Relaxed structures from a DFT study of these cases:
- bis(2,4-dimethylpentadienyl)ruthenium adsorbed on a full inhibitor layer of acetic acid (bound by AcOH + OH* → C2H3O2* + H2O; 3.4 per nm²) on amorphous SiO2 with 4.1 OH per nm²
- the reaction O-H* + Ru(dmpd)2 → O-Ru(dmpd)* + Hdmpd (Ru(dmpd)2 = bis(2,4-dimethylpentadienyl)ruthenium) at a full inhibitor layer of acetic acid (bound by AcOH + OH* → C2H3O2* + H2O; 3.4 per nm²) on amorphous SiO2 with 4.1 OH per nm²
- the reaction [C2H3O2]* + Ru(dmpd)2 → dmpd* + [C2H3O2]Ru(dmpd) (Ru(dmpd)2 = bis(2,4-dimethylpentadienyl)ruthenium) at a full inhibitor layer of acetic acid (bound by AcOH + OH* → C2H3O2* + H2O; 3.4 per nm²) on amorphous SiO2 with 4.1 OH per nm²
- bis(2,4-dimethylpentadienyl)ruthenium adsorbed on a full inhibitor layer of acetic acid (bound by AcOH + OH* → C2H3O2* + H2O; 3.4 per nm²), less one molecule per cell, on amorphous SiO2 with 4.1 OH per nm²
- the reaction O-H* + Ru(dmpd)2 → O-Ru(dmpd)* + Hdmpd (Ru(dmpd)2 = bis(2,4-dimethylpentadienyl)ruthenium) at a full inhibitor layer of acetic acid (bound by AcOH + OH* → C2H3O2* + H2O; 3.4 per nm²), less one molecule per cell, on amorphous SiO2 with 4.1 OH per nm²
- the reaction [C2H3O2]* + Ru(dmpd)2 → dmpd* + [C2H3O2]Ru(dmpd) (Ru(dmpd)2 = bis(2,4-dimethylpentadienyl)ruthenium) at a full inhibitor layer of acetic acid (bound by AcOH + OH* → C2H3O2* + H2O; 3.4 per nm²), less one molecule per cell, on amorphous SiO2 with 4.1 OH per nm²

They can include metastable forms and reference structures, such as a clean host or a free molecule. Learned potentials proposed many of the starting structures, and made any amorphous part.

A slab (C22H42O64RuSi29), relaxed in r2SCAN+rVV10 with the first 34 atoms held:
158
Lattice="12.0481 0 0 -0.1842 12.0409 0 0 0 30" pbc="T T F"
H 6.495 8.504 6
H 1.397 2.37 6.221
H 5.891 4.253 6.189
H 11.44 11.547 6.235
O 0.269 11.591 6.618
O 0.771 2.226 6.933
O 8.161 3.645 7.092
H 10.633 4.226 7.212
Si 6.606 3.958 7.436
Si 6.571 8.685 7.449
Si 0.771 0.764 7.654
O 7.192 10.182 7.744
H 2.94 4.14 7.884
Si 9.444 3.98 8.027
O 5.941 2.668 8.148
O 7.549 7.546 8.092
O 5.076 8.57 8.086
O 2.237 0.405 8.21
O 6.488 5.182 8.481
O 9.145 0.083 8.704
O 11.695 0.874 8.784
O 9.067 5.368 8.81
O 3.884 10.753 8.875
O 9.703 2.679 8.951
Si 7.654 6.183 8.968
Si 7.948 10.878 9.001
Si 3.326 0.06 9.346
Si 10.2 1.178 9.301
Si 4.285 9.267 9.312
O 8.806 9.659 9.647
O 2.968 8.441 9.835
O 6.863 11.426 10.101
O 5.329 9.28 10.562
O 2.308 11.819 10.685
Si 3.006 4.298 9.321
O 3.038 5.894 9.44
O 4.476 1.162 9.663
Si 5.355 2.522 9.664
O 4.364 3.741 9.992
O 1.783 3.591 10.12
O 7.363 6.391 10.557
Si 2.842 7.016 10.555
O 6.521 2.674 10.8
O 10.311 1.089 10.91
O 1.384 6.759 11.212
Si 9.172 9.469 11.225
O 10.661 9.995 11.491
Si 1.298 3.317 11.644
O 11.729 3.254 11.557
O 4.108 7.034 11.585
Si 7.088 11.497 11.702
O 9.046 3.187 11.756
O 8.981 7.965 11.767
Si 10.445 2.356 11.923
Si 4.946 8.407 11.913
Si 7.595 2.496 11.997
Si 7.668 7.037 12.014
Si 1.966 0.293 12.116
O 7.851 0.904 12.101
O 8.18 10.397 12.091
O 1.955 1.928 12.201
O 0.267 11.844 12.293
O 6.384 7.941 12.478
O 1.707 4.587 12.589
Si 1.177 6.131 12.702
O 5.801 11.256 12.652
O 3.947 9.285 12.833
Si 11.389 10.628 12.781
O 7.953 5.984 13.224
O 11.694 6.141 13.263
O 2.651 11.596 13.259
O 10.679 1.851 13.439
O 0.196 9.398 13.377
O 7.155 2.94 13.513
H 5.282 5.798 13.644
O 1.929 7.269 13.596
Si 3.302 10.269 13.947
O 10.351 11.284 13.857
Si 1.129 8.48 14.332
Si 5.81 11.374 14.283
Si 10.196 0.709 14.477
O 6.06 0.882 14.675
C 5.259 5.915 14.73
O 8.636 1.007 14.776
Si 7.293 1.908 14.76
Si 8.216 6.31 14.837
Si 11.242 6.521 14.787
O 9.715 6.973 14.832
O 7.135 10.52 14.761
O 2.242 9.495 14.903
O 4.449 10.836 14.912
H 4.223 5.819 15.048
C 5.759 7.291 15.082
O 7.091 7.508 15.143
H 5.878 5.125 15.154
O 1.641 5.139 15.335
O 5.01 8.212 15.288
O 0.11 7.745 15.369
H 9.293 9.518 15.401
O 11.482 5.161 15.732
O 10.951 0.833 15.913
C 0.684 4.656 15.89
O 8.071 5.265 16.006
C 7.467 10.444 16.064
O 7.117 2.606 16.22
C 8.759 9.752 16.315
H 0.076 2.691 16.436
H 10.355 1.082 16.63
H 1.771 3.098 16.809
C 0.751 3.471 16.791
H 3.335 6.945 16.787
H 8.518 8.824 16.832
O 6.764 10.909 16.93
H 9.371 10.367 16.976
H 4.154 9.318 17.145
H 5.35 0.607 17.207
C 7.046 1.819 17.342
H 5.925 4.707 17.263
H 10.186 7.838 17.356
H 4.965 2.302 17.538
C 5.653 1.492 17.77
H 0.437 3.745 17.8
H 10.512 4.509 17.76
H 3.947 5.616 17.8
H 10.92 6.24 17.757
C 3.688 6.672 17.785
O 8.048 1.447 17.897
H 9.259 3.211 17.938
C 10.108 6.928 17.936
Ru 8.232 5.721 18.09
C 4.482 9.028 18.144
C 4.809 7.572 18.187
C 9.61 4.188 18.25
C 6.338 4.669 18.261
H 5.328 9.652 18.423
H 2.84 6.836 18.46
H 6.341 3.697 18.739
C 5.993 7.153 18.697
H 5.637 1.242 18.829
H 3.647 9.226 18.827
H 8.808 9.063 19.036
C 6.341 5.783 19.123
H 6.629 7.939 19.104
C 9.565 7.052 19.233
C 9.279 4.55 19.593
C 9.199 8.395 19.803
C 9.284 5.904 20.023
H 8.09 2.816 20.065
H 10.099 8.867 20.207
C 8.816 3.478 20.537
C 6.179 5.585 20.611
H 8.465 8.322 20.607
H 9.681 2.855 20.781
H 5.107 5.611 20.833
H 6.561 4.623 20.942
H 8.847 6.085 21
H 6.641 6.384 21.194
H 8.413 3.874 21.467

A slab (C15H30O64RuSi29), relaxed in r2SCAN+rVV10 with the first 34 atoms held:
139
Lattice="12.0481 0 0 -0.1842 12.0409 0 0 0 30" pbc="T T F"
H 6.495 8.504 6
H 1.397 2.37 6.221
H 5.891 4.253 6.189
H 11.44 11.547 6.235
O 0.269 11.591 6.618
O 0.771 2.226 6.933
O 8.161 3.645 7.092
H 10.633 4.226 7.212
Si 6.606 3.958 7.436
Si 6.571 8.685 7.449
Si 0.771 0.764 7.654
O 7.192 10.182 7.744
H 2.94 4.14 7.884
Si 9.444 3.98 8.027
O 5.941 2.668 8.148
O 7.549 7.546 8.092
O 5.076 8.57 8.086
O 2.237 0.405 8.21
O 6.488 5.182 8.481
O 9.145 0.083 8.704
O 11.695 0.874 8.784
O 9.067 5.368 8.81
O 3.884 10.753 8.875
O 9.703 2.679 8.951
Si 7.654 6.183 8.968
Si 7.948 10.878 9.001
Si 3.326 0.06 9.346
Si 10.2 1.178 9.301
Si 4.285 9.267 9.312
O 8.806 9.659 9.647
O 2.968 8.441 9.835
O 6.863 11.426 10.101
O 5.329 9.28 10.562
O 2.308 11.819 10.685
Si 3.05 4.303 9.323
O 3.104 5.898 9.454
Si 5.361 2.5 9.641
O 4.468 1.157 9.657
O 4.4 3.732 10.006
O 1.827 3.602 10.118
O 7.323 6.438 10.529
Si 2.861 7.017 10.562
O 6.609 2.588 10.655
O 10.36 1.13 10.907
O 1.397 6.726 11.201
Si 9.152 9.479 11.24
O 11.767 3.32 11.507
Si 1.336 3.331 11.638
O 4.101 7.069 11.621
O 10.608 10.057 11.579
O 9.059 3.224 11.727
Si 7.096 11.527 11.713
O 8.992 7.956 11.768
Si 10.479 2.426 11.888
Si 7.621 2.469 11.894
Si 4.978 8.42 11.94
Si 7.664 7.044 11.981
Si 1.971 0.294 12.122
O 7.976 0.899 12.058
O 8.101 10.342 12.097
O 1.971 1.932 12.198
O 0.268 11.871 12.335
O 6.401 7.919 12.531
O 1.786 4.586 12.598
Si 1.198 6.114 12.7
O 5.837 11.404 12.72
O 4.064 9.289 12.947
Si 11.305 10.744 12.869
O 7.925 5.871 13.068
O 6.929 2.963 13.256
O 11.737 5.99 13.303
O 2.679 11.597 13.253
O 10.737 1.993 13.412
O 1.847 7.338 13.566
O 0.073 9.523 13.552
O 10.254 11.486 13.879
Si 3.366 10.318 13.994
H 4.618 2.784 14.086
H 5.249 5.489 14.077
Si 1.058 8.528 14.36
Si 5.91 11.559 14.367
Si 10.186 0.944 14.512
H 4.2 6.884 14.487
Si 8.357 5.512 14.584
Si 7.335 2.359 14.736
O 6.286 1.039 14.76
Si 11.313 6.322 14.844
O 7.172 10.603 14.85
O 8.687 1.419 14.893
C 4.922 6.166 14.867
O 9.709 6.362 14.904
O 2.265 9.49 14.884
O 4.516 10.949 14.933
O 8.439 3.956 15.025
C 4.135 2.745 15.059
H 3.274 3.411 15.083
H 3.798 1.721 15.228
O 0.019 7.69 15.333
O 1.831 5.174 15.427
C 6.061 6.876 15.508
H 4.415 5.579 15.637
O 7.217 6.088 15.656
H 9.604 10.048 15.718
O 11.074 0.981 15.873
O 11.697 5.084 15.889
O 6.401 3.118 15.975
O 6.049 7.981 15.951
H 8.537 8.674 15.959
C 0.926 4.687 16.067
C 7.588 10.56 16.142
C 5.035 3.144 16.187
C 8.776 9.674 16.321
H 10.727 1.566 16.553
H 0.818 2.651 16.582
O 7.046 11.196 17.012
C 1.078 3.596 17.07
Ru 7.821 4.308 17.139
O 4.636 3.56 17.241
H 2.111 3.545 17.407
H 9.06 9.641 17.369
H 8.791 1.769 17.643
H 9.632 6.385 17.579
H 0.392 3.738 17.905
C 8.839 2.761 18.096
C 9.314 5.471 18.075
H 7.625 7.55 18.054
H 6.587 1.322 18.275
H 9.836 3.051 18.413
H 10.144 4.879 18.444
C 8.088 5.588 18.796
C 7.673 3.082 18.863
C 7.388 6.914 18.905
H 6.303 6.806 18.959
C 6.635 2.027 19.106
C 7.373 4.43 19.229
H 5.647 2.448 19.279
H 6.384 4.597 19.644
H 7.724 7.433 19.808
H 6.934 1.449 19.987

A slab (C22H42O64RuSi29), relaxed in r2SCAN+rVV10 with the first 34 atoms held:
158
Lattice="12.0481 0 0 -0.1842 12.0409 0 0 0 30" pbc="T T F"
H 6.495 8.504 6
H 1.397 2.37 6.221
H 5.891 4.253 6.189
H 11.44 11.547 6.235
O 0.269 11.591 6.618
O 0.771 2.226 6.933
O 8.161 3.645 7.092
H 10.633 4.226 7.212
Si 6.606 3.958 7.436
Si 6.571 8.685 7.449
Si 0.771 0.764 7.654
O 7.192 10.182 7.744
H 2.94 4.14 7.884
Si 9.444 3.98 8.027
O 5.941 2.668 8.148
O 7.549 7.546 8.092
O 5.076 8.57 8.086
O 2.237 0.405 8.21
O 6.488 5.182 8.481
O 9.145 0.083 8.704
O 11.695 0.874 8.784
O 9.067 5.368 8.81
O 3.884 10.753 8.875
O 9.703 2.679 8.951
Si 7.654 6.183 8.968
Si 7.948 10.878 9.001
Si 3.326 0.06 9.346
Si 10.2 1.178 9.301
Si 4.285 9.267 9.312
O 8.806 9.659 9.647
O 2.968 8.441 9.835
O 6.863 11.426 10.101
O 5.329 9.28 10.562
O 2.308 11.819 10.685
Si 3.005 4.299 9.323
O 3.012 5.893 9.451
O 4.47 1.165 9.662
Si 5.351 2.522 9.657
O 4.371 3.748 9.988
O 1.794 3.576 10.124
O 7.339 6.424 10.541
Si 2.843 7.019 10.568
O 6.528 2.653 10.775
O 10.32 1.091 10.91
Si 9.213 9.476 11.214
O 1.398 6.773 11.259
O 11.742 3.259 11.548
O 10.702 10 11.495
O 4.126 7.028 11.576
O 9.039 3.186 11.724
Si 1.313 3.312 11.651
O 9 7.971 11.738
Si 7.113 11.475 11.707
Si 10.447 2.375 11.905
Si 4.957 8.402 11.911
Si 7.594 2.485 11.974
Si 7.663 7.077 11.985
Si 2 0.29 12.133
O 7.845 0.892 12.118
O 8.237 10.409 12.084
O 1.976 1.925 12.21
O 0.309 11.834 12.356
O 6.396 7.978 12.494
O 1.736 4.578 12.596
Si 1.194 6.116 12.74
O 5.88 11.141 12.701
Si 11.385 10.642 12.813
O 3.953 9.237 12.865
O 7.935 6.014 13.169
O 11.72 6.093 13.322
O 2.734 11.61 13.262
O 10.665 1.892 13.424
O 0.166 9.407 13.442
O 7.126 2.937 13.47
O 1.928 7.253 13.654
O 10.31 11.336 13.836
Si 3.34 10.267 13.957
Si 5.897 11.317 14.331
Si 1.124 8.484 14.37
Si 10.207 0.767 14.484
O 6.076 0.854 14.592
H 5.487 5.894 14.585
Si 7.26 1.922 14.735
H 4.653 3.215 14.74
H 4.267 7.18 14.706
Si 8.221 6.299 14.765
Si 11.255 6.501 14.837
O 9.727 6.924 14.844
O 8.676 1.162 14.889
O 2.263 9.498 14.899
O 7.231 10.572 14.934
O 4.54 10.716 14.927
C 5.06 6.652 15.24
O 7.31 7.609 15.223
O 1.572 4.944 15.443
O 0.114 7.739 15.405
O 7.961 5.104 15.74
C 6.064 7.654 15.737
O 11.084 0.822 15.845
C 4.556 3.091 15.822
O 11.432 5.201 15.857
H 9.633 10.294 15.925
H 4.279 2.049 15.993
O 6.94 2.699 16.142
C 0.588 4.632 16.072
H 4.593 6.181 16.106
H 3.787 3.765 16.189
C 7.581 10.767 16.244
C 5.854 3.38 16.493
O 5.792 8.502 16.548
H 8.648 8.971 16.493
H 10.663 1.23 16.604
C 8.826 10.04 16.613
H 1.359 2.897 17.038
O 6.939 11.488 16.964
H 11.642 3.145 17.235
C 0.565 3.627 17.175
O 5.957 4.212 17.384
H 9.862 7.054 17.609
H 9.1 10.277 17.636
Ru 7.893 5.098 17.799
H 0.453 6.833 17.832
H 2.23 6.808 17.946
H 4.387 10.362 17.93
H 0.733 4.161 18.115
H 8.795 2.588 18.177
C 9.628 6.186 18.226
H 11.388 8.964 18.298
H 10.5 5.571 18.419
C 1.305 6.991 18.495
H 7.733 8.248 18.486
C 9.005 3.568 18.606
H 10.063 3.78 18.718
H 5.676 9.693 18.916
C 4.621 9.96 18.919
C 1.25 8.374 19.066
C 8.638 6.439 19.232
H 5.299 7.362 19.225
C 3.742 8.786 19.239
H 1.237 6.241 19.292
C -0.134 8.911 19.258
H 6.776 2.295 19.396
C 4.246 7.552 19.388
C 8.1 7.832 19.428
C 2.325 9.115 19.383
C 8.058 4.001 19.601
H 4.461 10.763 19.645
H 3.634 6.71 19.681
H -0.131 9.902 19.713
H 2.129 10.127 19.734
H 8.895 8.491 19.785
C 7.982 5.378 19.936
H 11.324 8.237 19.889
C 7.011 3.065 20.132
H 7.28 7.859 20.145
H 6.093 3.588 20.399
H 7.153 5.671 20.575
H 7.389 2.555 21.024

A slab (C15H30O64RuSi29), relaxed in r2SCAN+rVV10 with the first 34 atoms held:
139
Lattice="12.0481 0 0 -0.1842 12.0409 0 0 0 30" pbc="T T F"
H 6.495 8.504 6
H 1.397 2.37 6.221
H 5.891 4.253 6.189
H 11.44 11.547 6.235
O 0.269 11.591 6.618
O 0.771 2.226 6.933
O 8.161 3.645 7.092
H 10.633 4.226 7.212
Si 6.606 3.958 7.436
Si 6.571 8.685 7.449
Si 0.771 0.764 7.654
O 7.192 10.182 7.744
H 2.94 4.14 7.884
Si 9.444 3.98 8.027
O 5.941 2.668 8.148
O 7.549 7.546 8.092
O 5.076 8.57 8.086
O 2.237 0.405 8.21
O 6.488 5.182 8.481
O 9.145 0.083 8.704
O 11.695 0.874 8.784
O 9.067 5.368 8.81
O 3.884 10.753 8.875
O 9.703 2.679 8.951
Si 7.654 6.183 8.968
Si 7.948 10.878 9.001
Si 3.326 0.06 9.346
Si 10.2 1.178 9.301
Si 4.285 9.267 9.312
O 8.806 9.659 9.647
O 2.968 8.441 9.835
O 6.863 11.426 10.101
O 5.329 9.28 10.562
O 2.308 11.819 10.685
Si 3.005 4.301 9.323
O 3.022 5.896 9.446
O 4.47 1.163 9.661
Si 5.35 2.52 9.656
O 4.367 3.744 9.991
O 1.787 3.591 10.126
O 7.349 6.424 10.542
Si 2.844 7.018 10.566
O 6.525 2.641 10.777
O 10.319 1.094 10.911
O 1.395 6.767 11.247
Si 9.211 9.479 11.215
O 10.692 10.029 11.495
O 11.735 3.258 11.554
O 4.128 7.026 11.574
O 9.031 3.186 11.732
Si 1.304 3.324 11.652
O 9.015 7.973 11.737
Si 7.111 11.477 11.704
Si 10.439 2.374 11.913
Si 4.967 8.392 11.91
Si 7.59 2.475 11.978
Si 7.682 7.072 11.987
Si 2 0.303 12.129
O 7.86 0.885 12.116
O 8.218 10.395 12.087
O 1.979 1.937 12.205
O 0.308 11.855 12.364
O 6.408 7.968 12.489
O 1.712 4.591 12.6
Si 1.182 6.135 12.74
O 5.863 11.173 12.691
Si 11.377 10.665 12.814
O 3.966 9.237 12.863
O 7.986 6.004 13.156
O 11.707 6.136 13.323
O 2.743 11.62 13.252
O 10.649 1.894 13.434
O 0.157 9.429 13.439
O 7.104 2.911 13.47
O 1.923 7.293 13.624
O 10.305 11.344 13.846
Si 3.339 10.27 13.939
Si 5.893 11.308 14.32
Si 1.118 8.505 14.358
Si 10.198 0.772 14.5
H 4.912 3.736 14.584
O 6.094 0.824 14.659
Si 7.256 1.927 14.759
Si 8.29 6.165 14.761
Si 11.257 6.528 14.85
O 8.662 1.143 14.907
O 9.722 6.962 14.872
O 2.26 9.517 14.891
O 7.21 10.482 14.873
O 4.537 10.706 14.923
O 7.08 7.259 15.223
O 1.641 5.107 15.351
O 0.12 7.769 15.409
H 4.659 7.832 15.463
H 9.451 9.658 15.545
H 4.29 2.477 15.635
C 4.688 3.493 15.627
O 8.245 4.899 15.663
O 11.505 5.214 15.84
O 11.062 0.829 15.871
H 3.953 4.201 15.999
C 0.699 4.713 16
O 6.919 2.702 16.154
C 7.609 10.576 16.174
C 5.944 3.569 16.426
C 6.504 7.327 16.409
C 5.156 7.961 16.423
C 8.885 9.849 16.451
H 10.642 1.288 16.603
H 5.25 9.032 16.614
H -0.025 2.947 16.939
H 8.642 8.889 16.913
H 1.748 3.149 16.975
C 0.79 3.656 17.048
O 6.958 11.181 16.989
H 4.568 7.526 17.228
H 9.471 10.419 17.169
O 6.11 4.373 17.326
O 7.029 6.918 17.44
H 9.033 2.455 17.614
Ru 8.173 5.078 17.794
H 10.214 6.961 17.929
H 0.699 4.121 18.032
C 9.284 3.343 18.194
H 10.345 3.541 18.277
H 10.824 5.328 18.393
C 9.968 5.991 18.362
H 7.087 1.967 18.8
H 8.639 8.152 19.228
C 8.388 3.608 19.276
C 9.03 6.054 19.45
C 7.313 2.623 19.641
C 8.361 4.887 19.921
H 6.396 3.118 19.963
C 8.573 7.378 19.993
H 7.547 7.345 20.359
H 7.666 1.99 20.461
H 7.568 5.044 20.648
H 9.226 7.677 20.819
